Relaxed structures from a DFT study of La on Ta's site in Ta2O5 (C2/c)

They can include metastable forms and reference structures, such as a clean host or a free molecule. Learned potentials proposed many of the starting structures, and made any amorphous part.

A periodic cell (LaO50Ta19, charge -2), relaxed in r2SCAN:
70
Lattice="6.4114 -7.3006 0.0282 -7.7548 -2.4335 5.341 -5.068 -7.3006 -5.3974" pbc="T T T"
Ta -0.873 -13.415 -4.12
O -5.829 -7.168 -4.064
La -3.831 -6.17 -4.063
Ta -3.626 -10.947 -3.961
O -1.74 -10.1 -3.409
O -1.893 -14.938 -3.315
O -4.247 -9.382 -2.881
O 1.999 -11.637 -2.797
O -7.161 -9.962 -2.576
O -0.79 -7.568 -2.553
O -0.735 -12.444 -2.526
O -3.246 -11.752 -2.06
O 3.157 -9.333 -1.961
O -3.263 -6.968 -1.788
O -6.095 -12.556 -1.427
Ta -1.427 -10.958 -1.445
Ta -7.849 -8.478 -1.447
Ta -1.479 -6.055 -1.414
Ta -4.346 -13.371 -1.33
O 0.309 -10.159 -1.262
O -6.062 -7.795 -1.316
Ta 2.089 -6.068 -1.285
O 0.326 -5.374 -1.308
Ta 2.097 -10.863 -1.204
Ta -4.288 -8.52 -1.24
O -8.807 -11.891 -0.787
O -2.45 -14.242 -0.678
O -2.439 -9.392 -0.681
O 3.911 -6.94 -0.708
O -2.467 -4.506 -0.666
O -5.05 -14.873 -0.632
O -4.931 -10.043 -0.156
O 1.458 -7.616 -0.189
O -4.952 -5.13 -0.158
O 1.452 -2.751 -0.18
O -7.777 -14.386 0.138
O -1.439 -11.883 0.138
O -7.803 -9.468 0.104
O -1.452 -2.203 0.102
O -1.398 -7.03 0.182
O -10.193 -10.285 0.515
O -3.966 -12.552 0.655
O -3.954 -7.679 0.716
O 2.394 -5.207 0.652
O -3.938 -2.743 0.745
Ta -8.503 -10.976 1.226
Ta -2.091 -8.548 1.232
Ta -8.527 -6.098 1.243
O -6.706 -11.699 1.28
O -6.737 -6.796 1.319
Ta -2.135 -3.662 1.277
Ta -4.953 -10.998 1.431
O -0.334 -9.267 1.413
Ta 1.416 -8.473 1.45
Ta -4.959 -6.109 1.403
O -0.337 -4.324 1.357
O -3.12 -10.076 1.999
O -3.102 -5.234 1.983
O -9.422 -7.571 2.08
O 0.781 -6.876 2.377
O -5.67 -9.462 2.477
O -5.604 -4.614 2.494
O -2.113 -7.594 2.814
O -8.491 -5.051 2.773
O -4.616 -6.97 3.353
O -4.623 -2.08 3.357
Ta -2.729 -6.11 3.95
Ta -2.753 -10.897 3.965
O -0.956 -10.219 4.116
Ta -5.59 -3.658 4.09

A periodic cell (LaO50Ta19), relaxed in r2SCAN:
70
Lattice="6.4114 -7.3006 0.0282 -7.7548 -2.4335 5.341 -5.068 -7.3006 -5.3974" pbc="T T T"
Ta -0.802 -13.446 -4.09
Ta -3.608 -10.891 -4.014
O -5.676 -7.074 -3.951
O -1.752 -10.1 -3.384
O -1.935 -14.888 -3.288
O -4.274 -9.433 -2.884
O 1.982 -11.729 -2.823
O -7.149 -9.941 -2.596
O -0.763 -7.583 -2.556
O -0.753 -12.408 -2.528
O -3.26 -11.773 -2.108
O 3.171 -9.357 -1.963
O -3.281 -6.955 -1.935
Ta -1.328 -10.892 -1.453
Ta -1.5 -6.091 -1.471
O -6.06 -12.55 -1.359
Ta -7.852 -8.476 -1.439
O -4.99 -14.923 -1.313
Ta 2.174 -10.933 -1.251
Ta -4.28 -8.473 -1.293
O -6.077 -7.802 -1.299
O 0.314 -5.37 -1.316
O 0.38 -10.161 -1.218
Ta 2.074 -6.01 -1.192
Ta -4.243 -13.036 -1.148
O -8.817 -11.928 -0.757
O -2.432 -9.384 -0.723
O -2.45 -4.51 -0.67
O -2.531 -14.257 -0.62
O 3.927 -6.961 -0.649
O 1.409 -2.782 -0.256
O -4.891 -10.055 -0.156
O -4.938 -5.151 -0.169
O 1.431 -7.512 -0.015
O -7.64 -14.447 0.123
O -1.537 -11.898 0.096
O -7.818 -9.466 0.109
O -1.417 -7.037 0.14
O -1.43 -2.202 0.119
O -10.241 -10.283 0.527
O -4.067 -12.636 0.73
O -3.945 -7.681 0.669
O 2.458 -5.159 0.673
O -3.924 -2.777 0.722
La -11.51 -8.404 0.966
Ta -8.512 -10.969 1.21
Ta -2.089 -8.548 1.2
O -6.715 -11.681 1.304
O -6.684 -6.814 1.342
Ta -8.427 -6.11 1.279
Ta -2.052 -3.684 1.278
O -0.328 -9.27 1.405
Ta -4.894 -6.098 1.397
O -0.287 -4.388 1.382
Ta -5.001 -10.88 1.495
Ta 1.475 -8.632 1.454
O -3.119 -10.074 2.009
O -9.421 -7.571 2.042
O -3.076 -5.224 1.993
O -5.598 -4.605 2.466
O -5.69 -9.445 2.557
O -2.138 -7.567 2.766
O 0.623 -7.129 2.785
O -8.459 -5.047 2.786
O -4.594 -6.968 3.387
O -4.578 -2.134 3.353
Ta -2.745 -10.895 3.967
Ta -2.723 -6.135 3.958
O -0.947 -10.2 4.139
Ta -5.594 -3.691 4.077

A periodic cell (LaO50Ta19, charge +2), relaxed in r2SCAN:
70
Lattice="6.4114 -7.3006 0.0282 -7.7548 -2.4335 5.341 -5.068 -7.3006 -5.3974" pbc="T T T"
Ta -0.798 -13.477 -4.109
Ta -3.597 -10.867 -4.017
O -5.666 -7.085 -3.937
O -1.749 -10.108 -3.361
O -2.002 -14.869 -3.263
O -4.284 -9.423 -2.866
O 1.982 -11.737 -2.805
O -0.737 -12.44 -2.529
O -7.222 -9.978 -2.548
O -0.767 -7.596 -2.479
O -3.254 -11.741 -2.075
O 3.176 -9.361 -1.965
O -3.295 -6.955 -1.903
Ta -1.264 -10.952 -1.477
Ta -7.909 -8.532 -1.443
Ta -1.504 -6.094 -1.433
O -6.032 -12.68 -1.285
Ta -4.369 -8.441 -1.301
O -6.151 -7.778 -1.311
O 0.312 -5.363 -1.289
Ta -4.182 -13.017 -1.18
Ta 2.191 -10.947 -1.23
O 0.404 -10.167 -1.196
Ta 2.055 -6.031 -1.174
O -8.81 -11.888 -0.694
O -2.396 -9.411 -0.718
O -2.773 -14.36 -0.594
O 3.918 -6.983 -0.617
O -2.446 -4.511 -0.617
O 1.393 -2.802 -0.27
O -4.884 -10.018 -0.146
O 1.435 -7.548 -0.067
O -4.925 -5.165 -0.145
O -7.647 -14.463 0.14
O -1.544 -11.973 0.056
O -7.86 -9.431 0.154
O -1.432 -7.012 0.209
O -1.436 -2.22 0.157
O -10.269 -10.29 0.555
O -4.069 -12.601 0.715
O -3.912 -7.691 0.706
O 2.448 -5.154 0.685
O -3.929 -2.795 0.748
Ta -2.108 -8.653 1.025
La -11.512 -8.377 0.984
O -6.732 -11.653 1.308
Ta -8.527 -10.935 1.269
Ta -8.46 -6.114 1.308
Ta -2.039 -3.721 1.298
O -0.348 -9.269 1.364
Ta 1.476 -8.639 1.422
O -6.698 -6.806 1.359
Ta -4.907 -6.111 1.418
O -0.275 -4.38 1.45
Ta -5.016 -10.876 1.498
O -3.012 -5.304 2.049
O -3.11 -10.024 2.051
O -9.441 -7.573 2.09
O -5.535 -4.631 2.517
O -5.686 -9.428 2.559
O 0.536 -7.076 2.699
O -8.454 -5.04 2.789
O -1.759 -7.642 2.944
O -4.455 -7.04 3.382
O -4.677 -2.093 3.379
O -0.478 -7.858 3.494
Ta -2.779 -10.923 3.995
Ta -2.798 -6.06 4.031
Ta -5.645 -3.677 4.109
O -0.979 -10.204 4.173

A periodic cell (LaO50Ta19, charge +4), relaxed in r2SCAN:
70
Lattice="6.4114 -7.3006 0.0282 -7.7548 -2.4335 5.341 -5.068 -7.3006 -5.3974" pbc="T T T"
Ta -0.768 -13.441 -4.105
Ta -3.539 -10.842 -4.071
O -5.608 -7.017 -3.973
O -1.732 -10.091 -3.421
O -1.937 -14.864 -3.302
O -4.224 -9.351 -2.951
O -7.159 -9.925 -2.577
O -1.024 -7.523 -2.575
O -0.72 -12.409 -2.537
O -3.219 -11.727 -2.143
O 3.127 -9.416 -2.035
O -3.547 -6.668 -1.823
O -4.604 -5.651 -1.689
Ta -1.341 -10.907 -1.494
O -5.064 -14.828 -1.359
O -6.04 -12.459 -1.389
O 0.489 -10.306 -1.37
Ta -7.871 -8.448 -1.446
Ta -1.376 -5.98 -1.445
O -6.089 -7.822 -1.297
O 0.367 -5.322 -1.299
Ta -4.214 -12.956 -1.153
Ta -4.378 -8.668 -1.243
Ta 2.114 -6.099 -1.138
Ta 2.284 -10.727 -0.97
O -8.82 -11.926 -0.787
O -2.447 -9.346 -0.773
O 3.934 -6.965 -0.674
O -2.589 -14.242 -0.615
O -2.463 -4.48 -0.641
O 1.398 -2.809 -0.358
O -4.944 -5.257 -0.301
O -4.943 -10.183 -0.247
O 1.405 -7.545 -0.033
O -7.575 -14.427 0.126
O -1.591 -11.874 0.068
O -7.843 -9.422 0.126
O -1.475 -7.013 0.104
O -1.491 -2.2 0.097
O -10.279 -10.279 0.445
O -4.009 -7.71 0.618
O 2.502 -5.137 0.635
O -4.133 -12.649 0.747
O -3.996 -2.773 0.738
La -11.46 -8.41 0.826
Ta -8.549 -10.917 1.178
Ta -2.116 -8.538 1.173
O -6.76 -11.659 1.344
O -6.689 -6.787 1.341
Ta -8.446 -6.089 1.266
Ta -1.957 -3.69 1.336
O -0.348 -9.249 1.368
O -0.217 -4.367 1.411
Ta -5.041 -10.883 1.515
Ta 1.398 -8.534 1.553
Ta -4.873 -6.245 1.595
O -3.156 -10.07 1.997
O -3.071 -5.214 1.963
O -9.533 -7.48 2.09
O -5.568 -4.545 2.286
O -5.712 -9.425 2.537
O -2.192 -7.543 2.729
O 0.59 -7.049 2.765
O -8.456 -5.016 2.771
O -4.606 -2.106 3.333
O -4.612 -6.963 3.362
Ta -2.649 -10.868 3.952
Ta -2.624 -6.101 3.968
Ta -5.559 -3.765 3.994
O -0.901 -10.176 4.124

A periodic cell (LaO50Ta19, charge -1, atomic moments summing to 0.9 μB), relaxed in r2SCAN:
70
Lattice="6.4114 -7.3006 0.0282 -7.7548 -2.4335 5.341 -5.068 -7.3006 -5.3974" pbc="T T T"
La -3.793 -6.059 -4.198
Ta -0.846 -13.426 -4.099
Ta -3.625 -10.92 -3.987
O -5.759 -7.121 -4.002
O -1.754 -10.1 -3.395
O -1.908 -14.918 -3.308
O -4.271 -9.419 -2.873
O 1.973 -11.657 -2.807
O -7.16 -9.95 -2.583
O -0.784 -7.576 -2.551
O -0.75 -12.423 -2.519
O -3.257 -11.77 -2.084
O 3.159 -9.343 -1.958
O -3.283 -6.956 -1.874
O -6.09 -12.522 -1.392
Ta -1.385 -10.918 -1.446
Ta -7.859 -8.473 -1.439
Ta -1.492 -6.068 -1.44
Ta -4.305 -13.195 -1.254
Ta -4.293 -8.491 -1.265
O -6.076 -7.797 -1.303
O 0.316 -5.374 -1.309
Ta 2.129 -10.891 -1.217
O 0.333 -10.155 -1.23
Ta 2.084 -6.034 -1.246
O -5.068 -14.908 -0.904
O -8.821 -11.905 -0.775
O -2.444 -9.383 -0.7
O 3.916 -6.944 -0.681
O -2.468 -4.506 -0.667
O -2.478 -14.245 -0.648
O -4.954 -5.137 -0.163
O 1.428 -2.767 -0.216
O -4.918 -10.037 -0.146
O 1.441 -7.567 -0.107
O -7.731 -14.401 0.14
O -1.497 -11.878 0.125
O -7.819 -9.468 0.109
O -1.446 -2.199 0.114
O -1.419 -7.033 0.16
O -10.225 -10.289 0.527
O -4.033 -12.615 0.672
O -3.956 -7.673 0.691
O 2.41 -5.194 0.669
O -3.937 -2.759 0.74
Ta -8.515 -10.97 1.223
Ta -2.101 -8.543 1.222
O -6.718 -11.69 1.293
O -6.716 -6.8 1.337
Ta -8.479 -6.101 1.258
Ta -2.098 -3.668 1.281
O -0.339 -9.256 1.418
Ta -4.932 -6.097 1.403
O -0.32 -4.358 1.365
Ta -4.982 -10.948 1.459
Ta 1.443 -8.55 1.451
O -3.127 -10.074 2.002
O -3.096 -5.227 1.99
O -9.42 -7.569 2.067
O -5.684 -9.466 2.522
O 0.75 -6.94 2.514
O -5.607 -4.602 2.481
O -2.128 -7.574 2.796
O -8.49 -5.046 2.777
O -4.613 -6.966 3.368
O -4.609 -2.095 3.36
Ta -2.756 -10.894 3.969
Ta -2.723 -6.113 3.958
O -0.959 -10.217 4.123
Ta -5.596 -3.669 4.086

A periodic cell (LaO50Ta19, charge +1, atomic moments summing to 0.9 μB), relaxed in r2SCAN:
70
Lattice="6.4114 -7.3006 0.0282 -7.7548 -2.4335 5.341 -5.068 -7.3006 -5.3974" pbc="T T T"
Ta -0.773 -13.49 -4.111
Ta -3.606 -10.915 -4.018
O -5.593 -7.019 -3.958
O -1.757 -10.096 -3.362
O -1.829 -14.97 -3.305
O -4.276 -9.423 -2.871
O 1.972 -11.757 -2.745
O -0.768 -12.454 -2.521
O -7.212 -10.031 -2.491
O -0.77 -7.6 -2.451
O -3.279 -11.695 -2.041
O 3.16 -9.375 -1.97
O -3.276 -6.958 -1.867
Ta -1.301 -10.959 -1.484
Ta -4.22 -13.127 -1.384
Ta -7.881 -8.533 -1.44
Ta -1.508 -6.082 -1.406
O -6.066 -12.653 -1.348
Ta -4.345 -8.453 -1.312
O -6.128 -7.779 -1.31
O 0.327 -5.39 -1.289
Ta 2.159 -10.927 -1.185
O 0.37 -10.169 -1.197
Ta 2.075 -6.072 -1.214
O -8.826 -11.855 -0.684
O -2.394 -9.39 -0.69
O -2.754 -14.377 -0.617
O 3.956 -6.968 -0.634
O -2.459 -4.508 -0.611
O 1.419 -2.785 -0.238
O -4.885 -10.018 -0.147
O 1.484 -7.605 -0.134
O -4.939 -5.155 -0.112
O -1.545 -11.949 0.071
O -7.679 -14.41 0.164
O -7.852 -9.421 0.173
O -1.454 -2.209 0.168
O -1.437 -6.993 0.251
O -10.281 -10.246 0.565
O -4.101 -12.672 0.65
O -3.919 -7.691 0.731
O 2.452 -5.178 0.682
O -3.935 -2.776 0.79
La -11.482 -8.276 0.957
Ta -2.119 -8.643 1.056
O -6.753 -11.651 1.295
Ta -8.552 -10.91 1.283
O -6.734 -6.804 1.33
Ta -8.511 -6.113 1.264
Ta -2.092 -3.703 1.316
Ta -5.005 -10.957 1.439
O -0.347 -9.236 1.39
Ta -4.942 -6.13 1.433
O -0.306 -4.353 1.416
Ta 1.45 -8.541 1.457
O -3.109 -10.046 2.035
O -9.436 -7.585 2.104
O -3.032 -5.312 2.052
O -5.654 -9.468 2.535
O 0.885 -6.87 2.46
O -5.55 -4.647 2.542
O -8.496 -5.068 2.769
O -1.778 -7.69 3.055
O -4.47 -7.037 3.382
O -4.674 -2.076 3.388
O -0.601 -7.908 3.704
Ta -2.796 -10.95 3.985
Ta -2.811 -6.026 4.043
Ta -5.638 -3.659 4.115
O -7.406 -2.967 4.114

A periodic cell (LaO50Ta19, charge +3, atomic moments summing to 0.9 μB), relaxed in r2SCAN:
70
Lattice="6.4114 -7.3006 0.0282 -7.7548 -2.4335 5.341 -5.068 -7.3006 -5.3974" pbc="T T T"
Ta -0.802 -13.478 -4.116
Ta -3.603 -10.879 -4.026
O -5.671 -7.103 -3.941
O -1.756 -10.099 -3.365
O -2.004 -14.862 -3.259
O -4.275 -9.422 -2.867
O 1.985 -11.764 -2.782
O -0.734 -12.419 -2.552
O -7.215 -9.964 -2.541
O -0.769 -7.595 -2.486
O -3.252 -11.737 -2.083
O 3.171 -9.365 -1.97
O -3.281 -6.963 -1.92
Ta -1.275 -10.942 -1.479
Ta -1.482 -6.085 -1.452
Ta -7.913 -8.517 -1.443
O -6.035 -12.676 -1.292
Ta -4.386 -8.45 -1.298
O -6.153 -7.761 -1.318
O 0.317 -5.355 -1.293
Ta -4.185 -13.011 -1.189
Ta 2.175 -10.93 -1.221
O 0.396 -10.159 -1.201
Ta 2.062 -6.038 -1.183
O -8.817 -11.894 -0.691
O -2.406 -9.411 -0.721
O -2.779 -14.358 -0.593
O 3.92 -6.987 -0.623
O -2.448 -4.516 -0.611
O 1.384 -2.791 -0.27
O -4.896 -10.011 -0.15
O 1.439 -7.545 -0.07
O -4.913 -5.149 -0.13
O -1.549 -11.976 0.045
O -7.632 -14.476 0.133
O -1.44 -2.237 0.14
O -7.861 -9.428 0.154
O -1.44 -7.012 0.197
O -10.27 -10.283 0.554
O -4.076 -12.599 0.71
O -3.91 -7.681 0.681
O 2.456 -5.147 0.672
O -3.923 -2.788 0.75
Ta -2.102 -8.653 1.025
La -11.52 -8.364 0.959
Ta -8.521 -10.935 1.25
O -6.732 -11.662 1.303
O -6.7 -6.808 1.35
Ta -8.462 -6.114 1.297
Ta -2.046 -3.717 1.318
O -0.348 -9.27 1.354
Ta 1.476 -8.632 1.423
Ta -4.917 -6.105 1.433
Ta -5.018 -10.88 1.495
O -0.279 -4.378 1.455
O -3.117 -10.02 2.048
O -9.447 -7.568 2.092
O -3.02 -5.295 2.054
O -5.553 -4.628 2.514
O -5.693 -9.431 2.551
O 0.534 -7.075 2.696
O -8.458 -5.036 2.779
O -1.761 -7.638 2.932
O -4.451 -7.043 3.37
O -4.675 -2.092 3.378
O -0.48 -7.856 3.484
Ta -2.768 -10.917 3.978
Ta -2.794 -6.063 4.033
Ta -5.645 -3.673 4.106
O -0.979 -10.195 4.174

A periodic cell (LaO50Ta19, charge +4), relaxed in r2SCAN:
70
Lattice="6.4114 -7.3006 0.0282 -7.7548 -2.4335 5.341 -5.068 -7.3006 -5.3974" pbc="T T T"
Ta -3.541 -10.856 -4.094
Ta -0.815 -13.539 -4.043
O -5.578 -6.947 -3.974
O -1.727 -10.138 -3.393
O -1.91 -14.918 -3.242
O -4.229 -9.369 -2.963
O -1.082 -7.513 -2.604
O -0.753 -12.451 -2.508
O -7.177 -9.944 -2.536
O -3.251 -11.76 -2.114
O 3.149 -9.428 -2.009
O -3.558 -6.676 -1.8
O -4.617 -5.66 -1.669
O -6.043 -12.334 -1.595
Ta -1.32 -10.933 -1.491
O 0.483 -10.303 -1.351
Ta -7.898 -8.5 -1.401
Ta -1.371 -5.979 -1.414
Ta -4.287 -13.012 -1.274
O -6.125 -7.829 -1.294
O 0.386 -5.365 -1.289
Ta -4.413 -8.684 -1.25
Ta 2.135 -6.134 -1.141
Ta 2.282 -10.689 -0.89
O -8.787 -11.958 -0.807
O -2.479 -9.387 -0.784
O -2.742 -14.354 -0.564
O 3.996 -6.929 -0.649
O -2.464 -4.475 -0.604
O -6.355 -14.531 -0.414
O 1.396 -2.877 -0.398
O -4.925 -5.253 -0.28
O -4.995 -10.157 -0.221
O 1.457 -7.552 -0.004
O -1.559 -11.906 0.069
O -1.465 -7.051 0.101
O -1.47 -2.179 0.122
O -7.857 -9.461 0.173
O -7.655 -14.234 0.272
O -10.267 -10.437 0.442
O -4.019 -7.733 0.597
O -4.11 -12.624 0.683
O 2.561 -5.133 0.653
O -3.988 -2.727 0.789
La -11.283 -8.545 0.925
Ta -2.128 -8.603 1.124
Ta -8.528 -10.985 1.2
O -0.363 -9.302 1.325
O -6.745 -6.826 1.311
Ta -8.506 -6.067 1.258
O -0.215 -4.36 1.341
Ta -1.963 -3.672 1.346
O -6.739 -11.707 1.362
Ta -5.015 -10.945 1.506
Ta -4.945 -6.308 1.567
Ta 1.282 -8.42 1.659
O -3.15 -10.101 2.001
O -3.051 -5.24 1.969
O -9.541 -7.44 2.163
O -5.558 -4.582 2.24
O -5.685 -9.473 2.561
O -2.199 -7.598 2.676
O 0.581 -7.064 2.799
O -8.445 -5.018 2.775
O -4.612 -6.986 3.335
O -4.647 -2.127 3.377
Ta -2.563 -6.083 3.811
Ta -2.618 -10.865 3.964
Ta -5.524 -3.843 3.966
O -7.269 -2.907 4.09

A periodic cell (LaO50Ta19, charge +1, atomic moments summing to 0.9 μB), relaxed in r2SCAN:
70
Lattice="6.4114 -7.3006 0.0282 -7.7548 -2.4335 5.341 -5.068 -7.3006 -5.3974" pbc="T T T"
Ta -0.827 -13.43 -4.079
Ta -3.618 -10.836 -4.057
O -5.633 -7.01 -3.91
O -1.741 -10.047 -3.389
O -1.878 -14.891 -3.256
O -4.26 -9.369 -2.904
O 1.991 -11.644 -2.766
O -0.765 -12.374 -2.536
O -7.152 -9.955 -2.529
O -0.735 -7.544 -2.458
O -3.256 -11.68 -2.125
O 3.174 -9.301 -1.933
O -3.267 -6.894 -1.931
Ta -1.328 -10.851 -1.469
Ta -7.812 -8.485 -1.432
Ta -1.475 -6.011 -1.41
Ta -4.093 -13.109 -1.334
O -5.967 -12.793 -1.253
Ta -4.278 -8.418 -1.319
O -6.078 -7.735 -1.301
O 0.32 -5.311 -1.282
Ta 2.143 -10.87 -1.172
O 0.363 -10.101 -1.205
Ta 2.077 -6.026 -1.232
O -8.668 -11.92 -0.733
O -2.438 -9.345 -0.737
O -2.658 -14.338 -0.588
O 3.809 -6.949 -0.594
O -2.444 -4.44 -0.632
O 1.403 -2.676 -0.283
O -4.909 -10.008 -0.187
O -4.918 -5.11 -0.142
O 1.38 -7.485 -0.035
O -7.642 -14.481 0.118
O -1.55 -11.9 0.05
O -7.802 -9.43 0.149
O -1.402 -2.119 0.133
O -1.435 -6.981 0.19
O -10.221 -10.245 0.54
O -4.047 -12.628 0.684
O -3.941 -7.659 0.67
O 2.458 -5.097 0.679
O -3.907 -2.692 0.773
Ta -2.089 -8.552 1.148
La -11.438 -8.286 1.068
O -6.714 -11.65 1.331
Ta -8.483 -10.892 1.31
O -6.709 -6.765 1.315
Ta -8.481 -6.053 1.289
Ta -2.095 -3.649 1.293
Ta -4.972 -10.91 1.41
O -0.341 -9.275 1.352
Ta -4.925 -6.114 1.402
O -0.302 -4.301 1.39
Ta 1.408 -8.494 1.493
O -3.129 -10.049 1.991
O -3.024 -5.222 2.025
O -9.392 -7.554 2.085
O -5.669 -9.441 2.533
O -5.544 -4.582 2.464
O 0.718 -7.074 2.734
O -2.039 -7.644 2.798
O -8.509 -5.045 2.799
O -4.566 -6.962 3.37
O -4.607 -2.087 3.401
O -0.822 -10.35 3.748
Ta -2.648 -6.232 3.92
Ta -2.859 -10.885 3.966
Ta -5.229 -3.797 4.105
O -1.381 -9.37 4.55

A periodic cell (LaO120Ta47, charge -2), relaxed in r2SCAN:
168
Lattice="-12.8228 0 -0.0563 -3.7247 7.3006 -10.7666 -3.7247 -7.3006 -10.7666" pbc="T T T"
O -8.235 0.154 -20.201
O -10.73 -0.327 -19.493
O -13.19 0.253 -19.013
O -16.02 -0.263 -18.744
O -12.09 -2.095 -18.183
O -18.484 0.342 -17.983
Ta -10.24 -1.178 -17.617
Ta -16.688 1.255 -17.603
O -8.458 -0.499 -17.47
Ta -13.123 1.233 -17.452
O -14.881 1.936 -17.477
Ta -6.678 -1.207 -17.375
O -17.655 -2.098 -16.86
O -11.25 0.358 -16.875
O -17.671 2.821 -16.85
O -7.347 -2.721 -16.287
O -13.744 -0.272 -16.325
O -7.343 2.188 -16.28
O -10.247 -2.16 -16.049
O -16.629 0.279 -16.008
O -10.244 2.714 -16.032
O -12.741 -2.784 -15.515
O -12.741 2.08 -15.505
O -6.342 -0.364 -15.409
Ta -10.894 -3.657 -14.921
Ta -17.301 -1.22 -14.927
Ta -10.895 1.194 -14.94
Ta -17.315 3.663 -14.916
O -9.119 -4.367 -14.822
O -15.529 -1.94 -14.846
O -9.113 0.499 -14.834
O -15.545 2.938 -14.835
Ta -13.757 3.621 -14.779
Ta -7.34 -3.665 -14.703
Ta -13.751 -1.242 -14.749
Ta -7.343 1.209 -14.724
O -11.909 -0.332 -14.208
O -11.902 4.498 -14.205
O -5.515 -2.775 -14.127
O -5.499 2.104 -14.13
O -14.35 -4.447 -13.824
O -14.403 5.121 -13.684
O -8.025 -2.153 -13.61
O -14.438 0.284 -13.649
O -8.008 2.71 -13.605
O -17.334 -5.112 -13.378
O -10.885 -2.692 -13.358
O -10.887 2.144 -13.36
O -17.311 4.649 -13.355
O -17.314 -0.264 -13.349
O -13.37 -2.019 -12.853
O -7.02 -4.511 -12.766
O -7.003 0.359 -12.769
O -13.405 2.767 -12.826
O -7.009 5.243 -12.766
Ta -11.606 -6.058 -12.225
O -9.84 -5.327 -12.163
Ta -5.154 -3.624 -12.177
O -16.252 -2.821 -12.209
Ta -11.597 -1.197 -12.238
O -9.801 -0.471 -12.159
Ta -5.16 1.239 -12.195
O -16.209 1.947 -12.153
Ta -11.549 3.643 -12.245
Ta -5.158 6.15 -12.17
Ta -8.074 -6.045 -12.057
Ta -14.498 -3.645 -12.128
Ta -14.427 1.241 -12.079
O -9.781 4.374 -12.149
Ta -14.394 6.075 -12.093
Ta -8.042 -1.18 -12.045
Ta -8.007 3.687 -12.041
O -12.542 5.169 -11.568
O -12.605 -4.512 -11.49
O -12.594 0.366 -11.495
O -6.181 2.782 -11.459
O -15.194 -5.155 -11.445
O -6.194 -2.093 -11.448
O -15.104 4.537 -11.009
O -8.716 -2.666 -10.921
O -15.093 -0.261 -10.945
O -8.69 2.171 -10.933
O -8.731 7.041 -10.938
O -11.542 -7.029 -10.664
O -11.588 -2.134 -10.669
O -11.563 2.694 -10.661
O -5.185 5.104 -10.662
O -5.131 -4.63 -10.615
O -5.172 0.282 -10.621
O -13.948 6.748 -10.263
O -14.133 -2.803 -10.15
O -7.784 -5.182 -10.136
O -7.679 -0.333 -10.098
O -14.085 2.097 -10.12
O -7.682 4.528 -10.097
La -15.334 -6.161 -9.491
Ta -5.975 -6.098 -9.518
O -10.497 -4.341 -9.453
Ta -12.288 -3.663 -9.539
Ta -5.849 -1.228 -9.517
O -10.472 0.494 -9.451
Ta -12.249 1.207 -9.546
Ta -5.839 3.634 -9.517
O -10.478 5.305 -9.477
Ta -12.253 6.07 -9.543
O -4.069 -1.913 -9.428
Ta -15.105 -1.237 -9.381
Ta -8.701 1.211 -9.363
O -4.056 2.947 -9.401
Ta -15.097 3.654 -9.398
Ta -8.739 6.064 -9.367
Ta -8.739 -3.629 -9.345
O -6.866 -2.766 -8.779
O -13.273 -0.329 -8.814
O -6.851 2.093 -8.78
O -13.25 4.498 -8.806
O -13.165 -5.138 -8.692
O -9.362 2.718 -8.267
O -3.084 -4.325 -8.204
O -9.382 -2.124 -8.238
O -2.958 0.285 -8.218
O -2.905 5.192 -8.234
O -12.246 -2.636 -7.995
O -12.249 2.158 -7.966
O -5.836 4.63 -7.967
O -5.85 -5.116 -7.93
O -5.842 -0.261 -7.947
O -8.38 -4.516 -7.428
O -14.752 -2.019 -7.412
O -8.347 0.363 -7.416
O -14.764 2.792 -7.434
Ta -12.914 -1.182 -6.853
Ta -12.92 3.672 -6.86
Ta -6.501 -3.624 -6.839
Ta -6.508 1.239 -6.829
O -11.145 4.378 -6.768
O -4.773 -2.859 -6.65
Ta -9.369 -1.171 -6.652
O -11.141 -0.457 -6.745
O -4.732 1.95 -6.739
Ta -9.367 3.671 -6.683
Ta -2.973 -3.564 -6.605
Ta -2.955 1.244 -6.647
O -7.54 -2.074 -6.098
O -13.933 0.372 -6.114
O -7.517 2.787 -6.107
O -10.043 -2.704 -5.578
O -10.02 2.126 -5.628
O -3.614 -0.258 -5.527
O -12.912 -2.14 -5.277
O -6.503 0.272 -5.265
O -12.913 2.708 -5.287
O -9.016 -0.335 -4.73
O -2.609 2.095 -4.694
O -2.596 -2.734 -4.623
Ta -13.59 1.21 -4.173
Ta -7.195 -1.234 -4.146
O -11.812 0.52 -4.052
O -5.407 -1.923 -4.035
Ta -10.04 1.259 -3.997
Ta -3.64 -1.207 -3.94
O -1.785 -0.317 -3.354
O -8.174 2.087 -3.431
O -4.331 0.304 -2.871
O -7.198 -0.267 -2.58
O -9.7 0.362 -2.077
O -12.455 -0.495 -1.33
O -2.534 0.362 -0.733
